Relaxed crystal structures

In3AlN4 (P3m1), relaxed in r2SCAN:
{"group": "P3m1", "cell": {"a": 3.428, "c": 11.208}, "sites": [["Al", "1b", "1/3", "2/3", 0], ["N", "1b", "1/3", "2/3", 0.1662], ["In", "1c", "2/3", "1/3", 0.2351], ["N", "1c", "2/3", "1/3", 0.4274], ["In", "1b", "1/3", "2/3", 0.4967], ["N", "1b", "1/3", "2/3", 0.689], ["In", "1c", "2/3", "1/3", 0.7589], ["N", "1c", "2/3", "1/3", 0.9542]]}

CdIn2SiN4 (Pmn21), relaxed in r2SCAN:
{"group": "Pmn2_1", "cell": {"a": 6.89, "b": 5.756, "c": 5.501}, "sites": [["Si", "2a", 0, 0.8187, 0.5], ["Cd", "2a", 0, 0.1586, -0.0049], ["In", "4b", 0.2476, 0.3218, 0.4988], ["N", "2a", 0, 0.8014, 0.817], ["N", "2a", 0, 0.1107, 0.407], ["N", "4b", 0.2911, 0.3209, 0.8886]]}

ZnIn2SiN4 (Pmn21), relaxed in r2SCAN:
{"group": "Pmn2_1", "cell": {"a": 6.641, "b": 5.707, "c": 5.382}, "sites": [["Si", "2a", 0, 0.8283, 0.5], ["Zn", "2a", 0, 0.154, -0.0012], ["In", "4b", 0.248, 0.32, 0.4995], ["N", "2a", 0, 0.8366, 0.8241], ["N", "2a", 0, 0.1119, 0.377], ["N", "4b", 0.2775, 0.3141, 0.9002]]}

AgIn2PN4 (Pmn21), relaxed in r2SCAN:
{"group": "Pmn2_1", "cell": {"a": 7.003, "b": 5.526, "c": 5.471}, "sites": [["P", "2a", 0, 0.8044, 0.5], ["Ag", "2a", 0, 0.1754, 0.0017], ["In", "4b", 0.249, 0.3061, 0.5019], ["N", "2a", 0, 0.7706, 0.7987], ["N", "2a", 0, 0.0942, 0.422], ["N", "4b", 0.3053, 0.3248, 0.8884]]}

ZnIn2SiN4 (Pna21), relaxed in r2SCAN:
{"group": "Pbn2_1", "cell": {"a": 6.582, "b": 11.473, "c": 5.381}, "sites": [["Zn", "4a", 0.4983, 0.1646, 0], ["In", "4a", 0.0027, 0.1669, 0.0012], ["Si", "4a", 0.25, 0.4126, 0.0025], ["In", "4a", 0.7583, 0.4251, -0.0001], ["N", "4a", 0.5354, 0.1576, 0.3792], ["N", "4a", 0.9707, 0.1614, 0.4019], ["N", "4a", 0.2418, 0.4068, 0.3268], ["N", "4a", 0.7562, 0.4415, 0.4016]]}

ZnIn2GeN4 (Pna21), relaxed in r2SCAN:
{"group": "Pbn2_1", "cell": {"a": 6.713, "b": 11.672, "c": 5.461}, "sites": [["Zn", "4a", 0.4991, 0.1647, 0], ["In", "4a", 0.0022, 0.1674, 0.0009], ["Ge", "4a", 0.2496, 0.4137, 0.0024], ["In", "4a", 0.7565, 0.4225, -0.0002], ["N", "4a", 0.525, 0.16, 0.3748], ["N", "4a", 0.9797, 0.1647, 0.3972], ["N", "4a", 0.2421, 0.4085, 0.344], ["N", "4a", 0.757, 0.4333, 0.3962]]}
